Relaxed structures from a DFT study of B on C's site next to O on C's site in SiC (P63mc)

They can include metastable forms and reference structures, such as a clean host or a free molecule. Learned potentials proposed many of the starting structures, and made any amorphous part.

A periodic cell (BC198OSi200, charge -1), relaxed in HSE06:
400
Lattice="15.3642 0 0 -7.6821 13.3058 0 0 0 20.1129" pbc="T T T"
Si 0.01 0.004 0.004
Si 3.093 0.028 0.008
Si -1.526 2.664 0.003
Si 1.551 2.661 0.021
Si -0.004 5.326 0.005
Si 3.089 5.317 0.027
Si 9.21 5.321 0.003
Si 12.287 5.326 0
Si -1.541 7.986 -0.001
Si 1.541 7.972 0.003
Si 4.609 7.969 0.007
Si 7.677 7.971 0.007
Si 10.749 7.985 0.002
Si -3.072 10.65 -0.001
Si 3.08 10.636 0.001
Si 6.15 10.639 0.002
Si -6.141 10.653 0.005
Si 4.62 13.303 0.001
O 5.103 2.292 1.443
C 0.007 0.014 1.889
C 3.119 0.134 1.902
C 7.776 2.62 1.865
C 1.471 2.698 1.894
C 10.779 2.659 1.883
C 13.816 2.668 1.888
B 6.029 5.189 1.911
C -0.051 5.345 1.888
C 9.223 5.315 1.887
C 12.277 5.329 1.885
C 2.973 5.362 1.9
C -1.554 7.998 1.885
C 1.521 7.992 1.888
C 4.588 7.997 1.891
C 7.671 7.984 1.891
C 10.743 7.992 1.887
C 0.011 10.625 1.881
C 3.078 10.642 1.886
C 6.149 10.646 1.887
C -6.135 10.681 1.89
C -3.079 10.669 1.885
C -1.481 13.24 1.869
C 1.565 13.284 1.882
C 4.623 13.303 1.887
Si 6.294 1.693 2.429
Si -0.017 1.785 2.52
Si 9.266 1.752 2.508
Si 12.298 1.774 2.514
Si -1.562 4.444 2.516
Si 7.675 4.4 2.518
Si 10.747 4.437 2.511
Si 1.474 4.469 2.518
Si -3.087 7.104 2.512
Si -0.019 7.112 2.515
Si 3.055 7.107 2.522
Si 6.107 7.054 2.521
Si 9.201 7.089 2.511
Si -4.612 9.771 2.511
Si -1.544 9.771 2.511
Si 1.54 9.752 2.513
Si 4.61 9.753 2.514
Si 7.687 9.761 2.513
Si 0.035 12.384 2.509
Si 3.091 12.408 2.512
Si 6.159 12.418 2.515
Si -6.112 12.479 2.515
Si -3.066 12.456 2.51
Si 3.058 2.003 2.61
Si 4.378 4.342 2.628
C 6.115 1.795 4.329
C -0.015 1.781 4.414
C 9.218 1.769 4.403
C 12.286 1.775 4.408
C -1.551 4.441 4.411
C 1.512 4.446 4.418
C 7.686 4.428 4.427
C 10.749 4.436 4.407
C -3.082 7.102 4.406
C -0.012 7.106 4.41
C 3.059 7.107 4.419
C 6.136 7.112 4.43
C 9.21 7.096 4.408
C -4.613 9.764 4.405
C -1.543 9.767 4.405
C 1.532 9.764 4.408
C 4.607 9.761 4.409
C 7.682 9.763 4.407
C -6.146 12.43 4.408
C -3.082 12.431 4.404
C 0 12.423 4.402
C 3.075 12.418 4.407
C 6.147 12.421 4.408
C 3.037 1.781 4.477
C 4.561 4.455 4.506
Si -0.002 0.007 5.028
Si 3.062 0.008 5.04
Si 6.136 0.015 5.002
Si 9.22 0 5.025
Si 12.292 0.001 5.026
Si 4.583 2.677 5.041
Si 7.673 2.666 5.008
Si 10.749 2.663 5.025
Si 13.817 2.667 5.031
Si -0.017 5.331 5.033
Si 6.133 5.328 5.02
Si 9.209 5.32 5.029
Si 12.279 5.327 5.027
Si -1.547 7.991 5.026
Si 1.528 7.99 5.032
Si 4.605 7.986 5.034
Si 7.671 7.986 5.027
Si 10.743 7.987 5.023
Si -0.004 10.65 5.026
Si 3.073 10.645 5.027
Si 6.144 10.645 5.025
Si -6.15 10.652 5.022
Si -3.079 10.655 5.023
Si 1.511 2.674 5.052
Si 3.043 5.339 5.063
C -0.003 0.004 6.917
C 3.07 0 6.927
C 6.142 0.01 6.898
C 9.217 0 6.912
C 12.29 0.002 6.914
C 1.522 2.671 6.935
C 4.611 2.657 6.929
C 7.672 2.655 6.903
C 10.75 2.663 6.913
C 13.82 2.666 6.919
C -0.013 5.33 6.922
C 3.051 5.334 6.944
C 6.143 5.326 6.921
C 9.215 5.326 6.918
C 12.283 5.327 6.916
C -1.544 7.99 6.915
C 1.526 7.989 6.921
C 4.601 7.988 6.923
C 7.68 7.988 6.918
C 10.749 7.988 6.913
C -6.149 10.65 6.913
C -0.005 10.649 6.913
C 3.07 10.646 6.915
C 6.143 10.647 6.915
C -3.078 10.651 6.911
Si 1.533 0.892 7.547
Si 4.607 0.889 7.546
Si 7.679 0.889 7.535
Si 10.753 0.889 7.539
Si 13.825 0.891 7.543
Si 9.21 3.549 7.533
Si 3.068 3.553 7.549
Si 6.143 3.552 7.542
Si 12.284 3.553 7.542
Si -1.547 6.215 7.545
Si 4.604 6.211 7.546
Si 7.676 6.212 7.542
Si 10.748 6.214 7.543
Si -3.079 8.876 7.54
Si -0.007 8.875 7.543
Si 3.067 8.872 7.546
Si 6.141 8.871 7.543
Si 9.213 8.874 7.541
Si -4.614 11.534 7.545
Si -1.541 11.539 7.532
Si 1.534 11.533 7.54
Si 4.607 11.533 7.541
Si 7.679 11.535 7.541
Si -0.011 3.557 7.553
Si 1.522 6.217 7.558
C 1.534 0.889 9.439
C 4.609 0.885 9.438
C 7.681 0.886 9.43
C 10.754 0.888 9.432
C 13.826 0.89 9.436
C 3.071 3.549 9.441
C 6.146 3.549 9.436
C 9.215 3.548 9.429
C -0.006 3.553 9.443
C 12.288 3.551 9.435
C -1.542 6.213 9.438
C 1.528 6.214 9.447
C 4.606 6.211 9.44
C 7.681 6.212 9.436
C 10.753 6.213 9.435
C -3.076 8.873 9.433
C -0.005 8.873 9.436
C 3.068 8.872 9.438
C 6.143 8.872 9.436
C 9.217 8.873 9.434
C -4.612 11.531 9.437
C -1.539 11.535 9.428
C 1.535 11.532 9.432
C 4.608 11.533 9.434
C 7.68 11.534 9.435
Si 9.218 0 10.05
Si -0.002 0.002 10.056
Si 3.071 0 10.055
Si 6.145 0 10.053
Si 12.29 0.001 10.054
Si 1.533 2.664 10.057
Si 4.609 2.662 10.054
Si 7.681 2.661 10.051
Si 10.752 2.663 10.051
Si 13.824 2.664 10.058
Si -0.006 5.326 10.062
Si 3.069 5.325 10.057
Si 6.144 5.324 10.054
Si 9.216 5.324 10.051
Si 12.288 5.325 10.056
Si -4.612 7.986 10.054
Si -1.54 7.986 10.056
Si 1.532 7.987 10.06
Si 4.606 7.985 10.056
Si 7.681 7.985 10.054
Si -6.148 10.645 10.055
Si -3.074 10.646 10.052
Si -0.003 10.647 10.052
Si 3.071 10.645 10.055
Si 6.144 10.646 10.055
C 0 0.001 11.942
C 3.073 -0.001 11.941
C 12.293 0 11.94
C -1.536 2.661 11.944
C 1.536 2.662 11.943
C 4.61 2.66 11.939
C 7.685 2.659 11.936
C 10.757 2.661 11.937
C -3.073 5.323 11.942
C -0.002 5.323 11.947
C 3.071 5.322 11.943
C 6.146 5.323 11.939
C 9.22 5.322 11.938
C -4.609 7.984 11.941
C -1.537 7.984 11.943
C 1.536 7.984 11.946
C 4.608 7.984 11.942
C 7.683 7.985 11.94
C -6.146 10.644 11.941
C -3.072 10.644 11.939
C 0.001 10.643 11.938
C 3.074 10.644 11.941
C 6.146 10.645 11.941
C -1.534 13.304 11.938
C 1.539 13.304 11.935
Si 0.002 1.775 12.574
Si 3.073 1.774 12.567
Si 6.148 1.773 12.563
Si 9.223 1.772 12.562
Si 12.293 1.773 12.57
Si -1.537 4.435 12.574
Si 1.536 4.435 12.573
Si 4.61 4.435 12.567
Si 7.684 4.435 12.564
Si 10.756 4.435 12.568
Si -3.073 7.097 12.571
Si -0.001 7.097 12.574
Si 3.073 7.095 12.573
Si 6.147 7.098 12.567
Si 9.219 7.096 12.568
Si -4.609 9.758 12.569
Si -1.536 9.758 12.569
Si 1.538 9.757 12.57
Si 4.611 9.757 12.57
Si 7.683 9.758 12.57
Si -6.147 12.418 12.568
Si -3.072 12.418 12.566
Si 0.004 12.417 12.564
Si 3.075 12.418 12.568
Si 6.147 12.418 12.571
C 9.23 1.768 14.45
C 0.006 1.774 14.467
C 3.074 1.772 14.456
C 6.152 1.77 14.452
C 12.298 1.772 14.461
C -1.535 4.434 14.464
C 1.538 4.433 14.464
C 4.612 4.433 14.456
C 7.687 4.433 14.452
C 10.758 4.433 14.458
C -3.072 7.096 14.462
C 0.001 7.095 14.464
C 3.076 7.091 14.465
C 6.149 7.098 14.454
C 9.221 7.096 14.459
C -4.608 9.757 14.461
C -1.534 9.757 14.461
C 1.542 9.753 14.461
C 4.613 9.756 14.46
C 7.685 9.757 14.461
C -6.146 12.415 14.457
C -3.07 12.416 14.455
C 0.01 12.413 14.452
C 3.08 12.415 14.459
C 6.15 12.417 14.463
Si -1.531 2.66 15.086
Si 1.544 2.661 15.09
Si 4.613 2.658 15.072
Si 7.695 2.655 15.065
Si 10.762 2.658 15.08
Si -3.072 5.321 15.084
Si 0.002 5.321 15.087
Si 3.076 5.315 15.087
Si 6.15 5.325 15.072
Si 9.221 5.32 15.079
Si -4.609 7.983 15.085
Si -1.535 7.983 15.085
Si 1.54 7.979 15.086
Si 4.613 7.982 15.082
Si 7.684 7.983 15.083
Si -6.144 10.643 15.086
Si -3.071 10.644 15.082
Si 0.006 10.64 15.08
Si 3.078 10.641 15.083
Si 6.149 10.643 15.086
Si -7.678 13.304 15.086
Si -4.611 13.301 15.072
Si -1.526 13.299 15.067
Si 1.545 13.302 15.077
Si 4.615 13.304 15.084
C 7.707 2.65 16.938
C 6.15 5.325 16.946
C -4.612 13.299 16.949
C -1.518 13.291 16.944
C 0.007 -0.001 16.971
C 4.622 2.649 16.952
C -1.527 2.66 16.971
C 1.55 2.662 16.981
C 10.767 2.657 16.963
C -3.071 5.322 16.968
C 0.003 5.321 16.971
C 3.076 5.308 16.973
C 9.224 5.32 16.96
C -4.609 7.983 16.969
C -1.535 7.982 16.969
C 1.542 7.975 16.97
C 4.613 7.981 16.963
C 7.685 7.984 16.965
C -6.142 10.644 16.972
C -3.071 10.643 16.967
C 0.009 10.636 16.963
C 3.08 10.639 16.968
C 6.151 10.642 16.971
C 1.548 13.299 16.962
C 4.618 13.303 16.969
Si 6.177 3.545 17.546
Si 1.545 0.886 17.602
Si 4.621 0.858 17.551
Si 7.694 0.881 17.584
Si 10.764 0.884 17.597
Si 13.835 0.886 17.601
Si 0.009 3.549 17.605
Si 3.097 3.537 17.615
Si 9.232 3.547 17.588
Si 12.3 3.548 17.598
Si -1.535 6.208 17.6
Si 1.542 6.201 17.606
Si 4.61 6.206 17.594
Si 7.686 6.208 17.596
Si 10.755 6.208 17.6
Si -3.073 8.87 17.6
Si 0.006 8.862 17.598
Si 3.079 8.864 17.601
Si 6.148 8.865 17.602
Si 9.218 8.87 17.604
Si -4.607 11.534 17.603
Si -1.527 11.52 17.589
Si 1.544 11.525 17.596
Si 4.615 11.528 17.601
Si 7.686 11.531 17.603
C 4.633 0.832 19.413
C 6.205 3.535 19.396
C 1.546 0.893 19.494
C 7.701 0.874 19.475
C 10.767 0.884 19.488
C 13.837 0.889 19.492
C 3.137 3.513 19.546
C 9.244 3.547 19.476
C 0.016 3.551 19.494
C 12.304 3.55 19.488
C -1.54 6.212 19.489
C 1.541 6.193 19.494
C 4.598 6.207 19.466
C 7.683 6.206 19.475
C 10.752 6.211 19.49
C -3.077 8.874 19.491
C 0.004 8.858 19.487
C 3.075 8.864 19.49
C 6.144 8.866 19.492
C 9.215 8.875 19.495
C -4.606 11.547 19.499
C -1.523 11.509 19.477
C 1.545 11.522 19.486
C 4.615 11.529 19.491
C 7.685 11.535 19.493
Si 4.737 2.591 19.963
Si 7.717 2.656 20.091
Si 10.77 2.661 20.11
Si 6.132 5.293 20.101
Si 0.011 10.63 20.108
Si -1.513 13.277 20.089
Si 1.551 13.295 20.108

A periodic cell (BC198OSi200, charge +1), relaxed in DD-r2SCAN (15.1% exact exchange):
400
Lattice="15.3472 0 0 -7.6736 13.2911 0 0 0 20.0951" pbc="T T T"
Si -4.605 7.977 -0.002
Si 4.604 7.976 -0.002
Si 7.673 7.977 -0.001
Si -6.14 10.635 0.003
Si -3.07 10.635 -0.002
Si 3.069 10.635 -0.002
Si 6.139 10.635 0.003
C 6.147 0 1.883
C 9.199 0 1.883
C -1.549 2.692 1.879
C 1.548 2.692 1.879
C 4.6 2.658 1.886
C 7.673 2.658 1.885
C 10.746 2.658 1.886
C -3.071 5.321 1.885
C -0.001 5.324 1.882
C 3.07 5.321 1.885
C 6.138 5.315 1.884
C 9.208 5.315 1.884
C -4.599 7.967 1.885
C -1.535 7.975 1.884
C 1.534 7.975 1.884
C 4.598 7.967 1.885
C 7.673 7.973 1.886
C -6.121 10.608 1.89
C -3.066 10.631 1.885
C -0.001 10.633 1.884
C 3.065 10.631 1.885
C 6.12 10.608 1.89
C -4.572 13.289 1.885
C 4.57 13.289 1.885
B 7.673 13.272 1.916
Si -0.001 1.793 2.238
Si 3.07 1.761 2.5
Si 6.139 1.77 2.508
Si 9.207 1.77 2.508
Si 12.276 1.761 2.5
Si 4.604 4.431 2.509
Si 7.673 4.43 2.51
Si 10.742 4.431 2.509
Si -1.537 4.452 2.5
Si 1.536 4.452 2.5
Si -3.069 7.09 2.509
Si -0.001 7.097 2.509
Si 3.068 7.09 2.509
Si 6.138 7.088 2.51
Si 9.208 7.088 2.51
Si -4.598 9.735 2.51
Si -1.534 9.748 2.51
Si 1.533 9.748 2.51
Si 4.597 9.735 2.509
Si 7.673 9.749 2.51
Si -6.098 12.385 2.514
Si -3.054 12.404 2.509
Si -0.001 12.405 2.51
Si 3.053 12.404 2.509
Si 6.097 12.385 2.514
C 3.031 1.763 4.401
C 6.131 1.77 4.402
C 9.216 1.77 4.402
C 12.315 1.763 4.401
C -1.515 4.409 4.399
C 1.514 4.409 4.399
C 4.599 4.427 4.402
C 7.673 4.429 4.402
C 10.747 4.427 4.402
C -3.064 7.082 4.403
C -0.001 7.086 4.402
C 3.063 7.082 4.403
C 6.137 7.087 4.403
C 9.209 7.087 4.403
C -4.602 9.746 4.404
C -1.534 9.745 4.403
C 1.533 9.745 4.403
C 4.601 9.746 4.404
C 7.673 9.75 4.407
C -6.129 12.415 4.425
C -3.068 12.405 4.404
C -0.001 12.405 4.403
C 3.067 12.405 4.404
C 6.128 12.415 4.425
O -0.001 1.806 4.587
Si 4.603 2.661 5.026
Si 7.673 2.658 5.024
Si 10.743 2.661 5.026
Si -0.001 5.328 5.033
Si 3.074 5.316 5.028
Si 6.14 5.316 5.024
Si 9.206 5.316 5.024
Si 12.272 5.316 5.028
Si -1.535 7.976 5.026
Si 1.534 7.976 5.026
Si 4.604 7.971 5.026
Si 7.673 7.973 5.024
Si 10.743 7.971 5.026
Si -3.068 10.631 5.025
Si -0.001 10.632 5.025
Si 3.066 10.631 5.025
Si 6.136 10.621 5.035
Si 9.21 10.621 5.035
Si 7.673 13.204 5.049
Si -4.594 13.28 5.04
Si -1.533 13.288 5.027
Si 1.532 13.288 5.026
Si 4.593 13.28 5.04
Si 1.586 2.692 5.071
Si 13.76 2.692 5.071
C -0.001 0.009 6.9
C 3.073 0 6.916
C 6.139 -0.001 6.909
C 9.207 -0.001 6.909
C 12.273 0 6.916
C -1.527 2.654 6.912
C 1.526 2.654 6.912
C 4.601 2.656 6.907
C 7.673 2.656 6.906
C 10.746 2.656 6.907
C -3.067 5.314 6.908
C -0.001 5.317 6.91
C 3.066 5.314 6.908
C 6.137 5.314 6.907
C 9.209 5.314 6.907
C -4.604 7.973 6.909
C -1.535 7.974 6.908
C 1.534 7.974 6.908
C 4.602 7.972 6.909
C 7.673 7.972 6.908
C -3.069 10.632 6.909
C -0.001 10.632 6.908
C 3.068 10.632 6.909
C 6.137 10.629 6.915
C 9.209 10.629 6.915
Si 1.544 0.878 7.548
Si 4.61 0.884 7.544
Si 7.673 0.885 7.539
Si 10.736 0.884 7.544
Si 13.802 0.878 7.548
Si 3.079 3.549 7.546
Si 6.141 3.544 7.537
Si 9.206 3.544 7.537
Si 12.267 3.549 7.546
Si -1.537 6.207 7.542
Si 1.536 6.207 7.542
Si 4.606 6.203 7.539
Si 7.673 6.201 7.538
Si 10.74 6.203 7.539
Si -3.07 8.86 7.539
Si -0.001 8.862 7.539
Si 3.069 8.86 7.539
Si 6.138 8.855 7.542
Si 9.208 8.855 7.542
Si -4.601 11.514 7.543
Si -1.534 11.518 7.54
Si 1.533 11.518 7.54
Si 4.6 11.514 7.543
Si 7.673 11.505 7.543
Si -0.001 3.556 7.552
C 1.533 0.886 9.427
C 4.605 0.886 9.429
C 7.673 0.886 9.427
C 10.741 0.886 9.429
C 13.813 0.886 9.427
C -0.001 3.544 9.429
C 3.067 3.543 9.427
C 6.138 3.543 9.425
C 9.208 3.543 9.425
C 12.279 3.543 9.427
C -1.535 6.202 9.427
C 1.534 6.202 9.427
C 4.603 6.201 9.426
C 7.673 6.201 9.426
C 10.743 6.201 9.426
C -3.07 8.86 9.427
C -0.001 8.861 9.427
C 3.069 8.86 9.427
C 6.138 8.859 9.428
C 9.208 8.859 9.428
C -4.604 11.518 9.429
C -1.535 11.519 9.427
C 1.534 11.519 9.427
C 4.603 11.518 9.429
C 7.673 11.521 9.426
Si 7.673 2.657 10.049
Si 6.139 5.316 10.049
Si 9.207 5.316 10.049
Si -0.001 -0.001 10.053
Si 6.14 -0.001 10.051
Si 9.206 -0.001 10.051
Si -1.536 2.658 10.053
Si 1.535 2.658 10.053
Si 4.606 2.657 10.051
Si 10.74 2.657 10.051
Si -3.07 5.318 10.05
Si -0.001 5.32 10.052
Si 3.069 5.318 10.051
Si -4.604 7.974 10.05
Si -1.535 7.976 10.05
Si 1.534 7.976 10.05
Si 4.603 7.974 10.05
Si 7.673 7.973 10.051
Si -6.138 10.631 10.05
Si -3.068 10.632 10.05
Si -0.001 10.633 10.05
Si 3.067 10.632 10.05
Si 6.137 10.631 10.05
Si -4.602 13.289 10.052
Si 4.6 13.289 10.052
C -0.001 0 11.931
C 3.069 0 11.931
C 6.139 0 11.932
C 9.207 0 11.932
C 12.277 0 11.931
C -1.535 2.659 11.931
C 1.534 2.659 11.931
C 4.604 2.659 11.931
C 7.673 2.659 11.931
C 10.742 2.659 11.931
C -3.07 5.317 11.931
C -0.001 5.317 11.931
C 3.069 5.317 11.931
C 6.138 5.317 11.931
C 9.208 5.317 11.931
C -4.605 7.974 11.931
C -1.535 7.975 11.931
C 1.534 7.975 11.931
C 4.604 7.974 11.931
C 7.673 7.974 11.932
C -6.14 10.633 11.931
C -3.07 10.632 11.931
C -0.001 10.633 11.932
C 3.069 10.633 11.931
C 6.139 10.633 11.931
Si -0.001 1.772 12.56
Si 3.07 1.772 12.56
Si 6.139 1.772 12.561
Si 9.207 1.772 12.561
Si 12.276 1.772 12.56
Si -1.536 4.432 12.56
Si 1.535 4.432 12.56
Si 4.604 4.431 12.561
Si 7.673 4.431 12.561
Si 10.742 4.431 12.561
Si -3.07 7.09 12.561
Si -0.001 7.09 12.561
Si 3.069 7.09 12.561
Si 6.138 7.089 12.561
Si 9.208 7.089 12.561
Si -4.604 9.746 12.56
Si -1.535 9.747 12.561
Si 1.534 9.747 12.561
Si 4.603 9.746 12.561
Si 7.673 9.746 12.561
Si -6.139 12.404 12.56
Si -3.069 12.404 12.56
Si -0.001 12.405 12.561
Si 3.067 12.404 12.56
Si 6.138 12.404 12.56
C -0.001 1.774 14.447
C 3.07 1.773 14.447
C 6.139 1.773 14.449
C 9.207 1.773 14.449
C 12.276 1.773 14.447
C -1.535 4.433 14.447
C 1.534 4.433 14.447
C 4.604 4.432 14.449
C 7.673 4.431 14.45
C 10.742 4.431 14.449
C -3.07 7.09 14.449
C -0.001 7.091 14.449
C 3.069 7.09 14.449
C -4.604 9.747 14.448
C 4.603 9.747 14.449
C 7.673 9.747 14.449
C -6.139 12.405 14.447
C -3.069 12.405 14.447
C -0.001 12.405 14.45
C 3.067 12.405 14.447
C 6.138 12.405 14.447
C 6.138 7.089 14.45
C 9.208 7.089 14.45
C -1.535 9.748 14.45
C 1.534 9.748 14.45
Si -0.001 0 15.067
Si 3.071 -0.001 15.066
Si 6.139 0 15.07
Si 9.207 0 15.07
Si 12.275 -0.001 15.066
Si -1.536 2.661 15.064
Si 1.535 2.661 15.064
Si 4.604 2.659 15.069
Si 7.673 2.659 15.071
Si 10.742 2.659 15.069
Si -3.071 5.319 15.068
Si -0.001 5.319 15.067
Si 3.069 5.319 15.069
Si 6.139 5.318 15.071
Si 9.207 5.318 15.071
Si -4.605 7.976 15.071
Si -1.536 7.976 15.07
Si 1.534 7.976 15.07
Si 4.604 7.976 15.071
Si 7.673 7.976 15.071
Si -6.139 10.633 15.069
Si -3.07 10.633 15.071
Si -0.001 10.634 15.071
Si 3.069 10.633 15.07
Si 6.138 10.633 15.069
C -0.001 0.002 16.949
C 3.073 -0.001 16.947
C 12.273 -0.001 16.947
C -1.537 2.664 16.946
C 1.536 2.663 16.946
C 6.139 0.001 16.954
C 9.207 0.001 16.954
C 4.605 2.659 16.953
C 7.673 2.659 16.955
C 10.741 2.659 16.953
C -3.071 5.32 16.953
C -0.001 5.32 16.952
C 3.07 5.32 16.953
C 6.139 5.318 16.956
C 9.208 5.318 16.956
C -4.605 7.976 16.955
C -1.535 7.977 16.955
C 1.534 7.977 16.955
C 4.604 7.976 16.955
C 7.673 7.976 16.956
C -6.138 10.633 16.951
C -3.07 10.634 16.955
C -0.001 10.634 16.955
C 3.069 10.634 16.955
C 6.137 10.633 16.951
Si 1.541 0.889 17.566
Si 4.605 0.886 17.58
Si 7.673 0.887 17.581
Si 10.741 0.886 17.58
Si 13.805 0.889 17.566
Si -0.001 3.548 17.568
Si 3.072 3.548 17.574
Si 6.139 3.545 17.582
Si 9.207 3.546 17.582
Si 12.274 3.548 17.573
Si -1.536 6.205 17.579
Si 1.535 6.205 17.579
Si 4.605 6.205 17.582
Si 7.673 6.205 17.583
Si 10.741 6.205 17.582
Si -3.071 8.863 17.582
Si -0.001 8.863 17.582
Si 3.07 8.863 17.582
Si 6.139 8.863 17.583
Si 9.208 8.863 17.583
Si -4.605 11.52 17.581
Si -1.535 11.52 17.582
Si 1.534 11.52 17.582
Si 4.604 11.52 17.581
Si 7.673 11.517 17.577
C 1.548 0.896 19.446
C 13.798 0.896 19.446
C 4.607 0.887 19.471
C 7.673 0.887 19.472
C 10.739 0.887 19.471
C -0.001 3.549 19.464
C 6.139 3.545 19.474
C 9.207 3.545 19.474
C 3.076 3.552 19.468
C 12.27 3.552 19.468
C -1.536 6.205 19.472
C 1.535 6.205 19.472
C 4.604 6.204 19.473
C 7.673 6.204 19.475
C 10.742 6.204 19.474
C -3.07 8.862 19.474
C -0.001 8.862 19.474
C 3.069 8.862 19.474
C 6.138 8.862 19.475
C 9.208 8.862 19.475
C -4.605 11.521 19.474
C -1.535 11.52 19.473
C 1.534 11.52 19.473
C 4.604 11.521 19.474
C 7.673 11.513 19.461
Si -0.001 0.01 20.058
Si 3.071 0.001 20.09
Si 6.14 0 20.092
Si 9.206 0 20.092
Si 12.275 0.001 20.09
Si 1.544 2.664 20.053
Si 4.607 2.657 20.09
Si 7.673 2.658 20.092
Si 10.739 2.657 20.09
Si 13.802 2.664 20.053
Si -3.072 5.323 20.09
Si -0.001 5.323 20.085
Si 3.071 5.323 20.09
Si 6.139 5.318 20.093
Si 9.207 5.318 20.093
Si -1.536 7.978 20.092
Si 1.534 7.978 20.092
Si -0.001 10.634 20.093
